Relaxed structures from a DFT study of these cases:
- MoO2Cl2 adsorbed on a full inhibitor layer of 1,2,4-triazole (bound by triazole + OH* → C2H2N3* + H2O; 2.7 per nm²) on amorphous Al2O3 with 7.2 OH per nm²
- the reaction O-H* + MoO2Cl2 → O-MoO2Cl* + HCl at a full inhibitor layer of 1,2,4-triazole (bound by triazole + OH* → C2H2N3* + H2O; 2.7 per nm²) on amorphous Al2O3 with 7.2 OH per nm²
- MoO2Cl2 adsorbed on a full inhibitor layer of 1,2,4-triazole (bound by triazole + OH* → C2H2N3* + H2O; 2.7 per nm²), less one molecule per cell, on amorphous Al2O3 with 7.2 OH per nm²
- the reaction O-H* + MoO2Cl2 → O-MoO2Cl* + HCl at a full inhibitor layer of 1,2,4-triazole (bound by triazole + OH* → C2H2N3* + H2O; 2.7 per nm²), less one molecule per cell, on amorphous Al2O3 with 7.2 OH per nm²

They can include metastable forms and reference structures, such as a clean host or a free molecule. Learned potentials proposed many of the starting structures, and made any amorphous part.

A slab (Al36C4ClH15MoN6O61), relaxed in r2SCAN+rVV10 with the first 52 atoms held:
124
Lattice="10.3634 0 0 -0.0736 10.699 0 0 0 27.5" pbc="T T F"
H 0.559 4.656 6
H 9.607 0.713 6.199
H 5.632 10.403 6.731
O 0.467 5.129 6.829
O 9.748 10.666 6.761
H 9.216 6.821 7.071
O 5.081 10.394 7.52
H 5.85 3.325 7.611
H 1.074 0.032 7.696
O 8.667 6.339 7.703
O 9.895 2.857 7.856
O 7.309 9.059 7.923
O 7.394 1.112 8.008
O 5.21 2.731 8.013
O 2.407 3.369 8.13
Al 9.449 4.684 8.081
Al 1.776 5.05 8.104
O 2.843 6.349 8.106
Al 8.641 10.293 8.097
O 1.708 0.529 8.281
Al 1.059 2.227 8.485
Al 5.694 1.061 8.626
O 7.882 4.029 8.639
O 9.609 8.793 8.656
Al 8.473 2.212 8.85
Al 5.698 9.097 8.78
Al 8.071 7.672 8.858
O 3.776 9.044 9.201
Al 3.864 3.176 9.336
O 0.419 4.942 9.326
O 9.387 0.712 9.424
Al 3.141 7.388 9.432
O 4.031 1.361 9.509
O 6.329 7.542 9.528
Al 2.936 10.63 9.5
O 5.972 10.427 9.972
Al 6.879 4.149 10.114
O 0.801 2.328 10.245
O 5.134 4.168 10.174
Al 10.305 8.272 10.16
O 1.593 7.613 10.329
O 9.011 7.104 10.36
O 7.605 2.534 10.503
O 2.728 4.054 10.619
Al 0.226 0.58 10.739
O 4.096 6.629 10.674
Al 0.954 4.024 10.781
O 1.936 10.629 10.955
O 7.274 5.504 11.122
Al 5.875 6.843 11.183
O 9.971 9.604 11.252
Al 4.009 4.947 11.604
Al 5.885 10.122 11.634
Al 8.883 5.925 11.69
O 10.089 4.593 11.95
Al 8.012 1.815 12.095
Al 2.003 7.289 12.103
O 6.395 8.444 12.141
O 9.73 1.299 12.2
O 4.4 10.54 12.508
O 6.895 0.532 12.586
O 2.497 5.665 12.591
O 5.235 5.982 12.626
O 4.533 3.561 12.743
O 0.305 7.522 12.747
Al 2.561 10.454 12.691
Al 10.104 9.209 12.918
O 2.751 8.578 13.059
O 7.617 3.095 13.195
O 2.324 1.493 13.304
O 8.688 6.025 13.487
O 0.898 10.297 13.554
Al 0.4 1.288 13.698
Al 3.518 2.623 13.847
Al 6.016 3.353 13.777
Al 9.805 4.437 13.818
Al 7.069 8.499 13.801
Al 5.395 0.254 14.023
O 8.803 8.853 14.045
O 0.173 2.917 14.304
Al 5.173 6.14 14.343
Al 2.351 5.349 14.352
O 5.101 1.914 14.497
Al 10.068 7.07 14.5
O 0.65 5.569 14.559
O 6.546 7.154 14.751
O 6.577 9.914 14.765
O 2.894 3.826 14.914
O 6.111 4.732 14.889
O 3.538 6.647 14.856
Al 2.88 8.389 14.895
O 3.819 10.051 14.923
O 9.351 0.902 14.976
Al 7.693 5.692 15.069
O 8.731 4.266 15.322
O 1.048 8.142 15.251
Al 8.192 10.332 15.527
Al 9.271 2.613 15.64
O 8.927 6.785 15.902
H 3.806 10.285 15.86
H 1.956 3.261 16.075
H 0.803 8.452 16.132
H 8.717 7.635 16.368
N 7.692 2.173 16.724
O 3.202 8.417 16.738
O 8.809 9.21 16.734
N 7.327 0.86 16.775
N 1.527 2.836 16.952
N 0.205 2.584 17.109
O 5.188 6.34 17.275
C 6.761 2.837 17.416
C 6.208 0.827 17.497
H 6.774 3.909 17.537
O 2.491 5.724 17.48
Mo 3.649 6.947 17.699
H 8.658 9.432 17.654
H 5.613 10.602 17.706
N 5.819 2.034 17.921
C 2.138 2.571 18.104
H 3.203 2.702 18.236
C 0.107 2.162 18.373
H 9.522 1.879 18.803
N 1.275 2.136 19.021
Cl 3.705 7.541 19.883

A slab (Al36C4Cl2H16MoN6O61), relaxed in r2SCAN+rVV10 with the first 52 atoms held:
126
Lattice="10.3634 0 0 -0.0736 10.699 0 0 0 27.5" pbc="T T F"
H 0.559 4.656 6
H 9.607 0.713 6.199
H 5.632 10.403 6.731
O 0.467 5.129 6.829
O 9.748 10.666 6.761
H 9.216 6.821 7.071
O 5.081 10.394 7.52
H 5.85 3.325 7.611
H 1.074 0.032 7.696
O 8.667 6.339 7.703
O 9.895 2.857 7.856
O 7.309 9.059 7.923
O 7.394 1.112 8.008
O 5.21 2.731 8.013
O 2.407 3.369 8.13
Al 9.449 4.684 8.081
Al 1.776 5.05 8.104
O 2.843 6.349 8.106
Al 8.641 10.293 8.097
O 1.708 0.529 8.281
Al 1.059 2.227 8.485
Al 5.694 1.061 8.626
O 7.882 4.029 8.639
O 9.609 8.793 8.656
Al 8.473 2.212 8.85
Al 5.698 9.097 8.78
Al 8.071 7.672 8.858
O 3.776 9.044 9.201
Al 3.864 3.176 9.336
O 0.419 4.942 9.326
O 9.387 0.712 9.424
Al 3.141 7.388 9.432
O 4.031 1.361 9.509
O 6.329 7.542 9.528
Al 2.936 10.63 9.5
O 5.972 10.427 9.972
Al 6.879 4.149 10.114
O 0.801 2.328 10.245
O 5.134 4.168 10.174
Al 10.305 8.272 10.16
O 1.593 7.613 10.329
O 9.011 7.104 10.36
O 7.605 2.534 10.503
O 2.728 4.054 10.619
Al 0.226 0.58 10.739
O 4.096 6.629 10.674
Al 0.954 4.024 10.781
O 1.936 10.629 10.955
O 7.274 5.504 11.122
Al 5.875 6.843 11.183
O 9.971 9.604 11.252
Al 4.009 4.947 11.604
Al 5.897 10.13 11.638
Al 8.883 5.922 11.683
O 10.059 4.563 11.925
Al 8.011 1.818 12.091
Al 2.009 7.267 12.114
O 6.379 8.436 12.146
O 9.724 1.3 12.19
O 4.4 10.55 12.486
O 6.908 0.539 12.584
O 5.264 5.96 12.611
O 4.537 3.575 12.748
O 2.519 5.655 12.659
O 0.283 7.497 12.715
Al 2.56 10.415 12.713
Al 10.095 9.189 12.914
O 2.748 8.563 13.066
O 7.641 3.127 13.183
O 2.294 1.489 13.256
O 8.647 5.983 13.482
O 0.88 10.279 13.572
Al 0.372 1.264 13.684
Al 3.547 2.544 13.74
Al 6.034 3.357 13.779
Al 9.741 4.359 13.777
Al 7.058 8.469 13.801
Al 5.337 0.225 14.046
O 8.787 8.814 14.026
O 0.168 2.882 14.307
Al 5.191 6.149 14.313
O 5.102 1.917 14.468
O 0.584 5.504 14.458
Al 2.31 5.461 14.482
Al 10.042 7.028 14.452
O 6.529 9.88 14.742
O 3.603 6.666 14.844
O 6.564 7.13 14.785
O 3.717 10.175 14.848
O 2.91 3.794 14.859
O 6.096 4.724 14.916
Al 2.914 8.401 14.948
O 9.297 0.881 14.959
Al 7.71 5.655 15.081
O 1.059 8.025 15.211
O 8.739 4.212 15.356
Al 8.122 10.325 15.52
Al 9.312 2.562 15.699
H 2.491 3.491 15.678
H 3.551 10.467 15.766
O 8.951 6.745 15.905
H 0.927 8.169 16.161
H 8.741 7.613 16.347
H 0.729 0.148 16.411
O 2.037 5.517 16.621
N 7.269 0.857 16.743
O 3.179 8.661 16.672
O 8.73 9.182 16.704
C 1.179 1.041 16.818
N 7.737 2.137 16.791
N 0.496 2.189 16.948
N 2.45 1.125 17.223
H 3.076 7.937 17.288
C 6.125 0.856 17.428
C 6.837 2.817 17.504
N 1.392 3.063 17.5
H 5.441 10.668 17.542
H 8.589 9.378 17.632
C 2.54 2.384 17.656
H 6.939 3.869 17.71
N 5.822 2.06 17.926
H 3.433 2.817 18.083
Mo 1.224 5.207 18.114
Cl 0.644 7.373 18.632
Cl 9.472 4.478 18.7
O 2.386 4.882 19.271
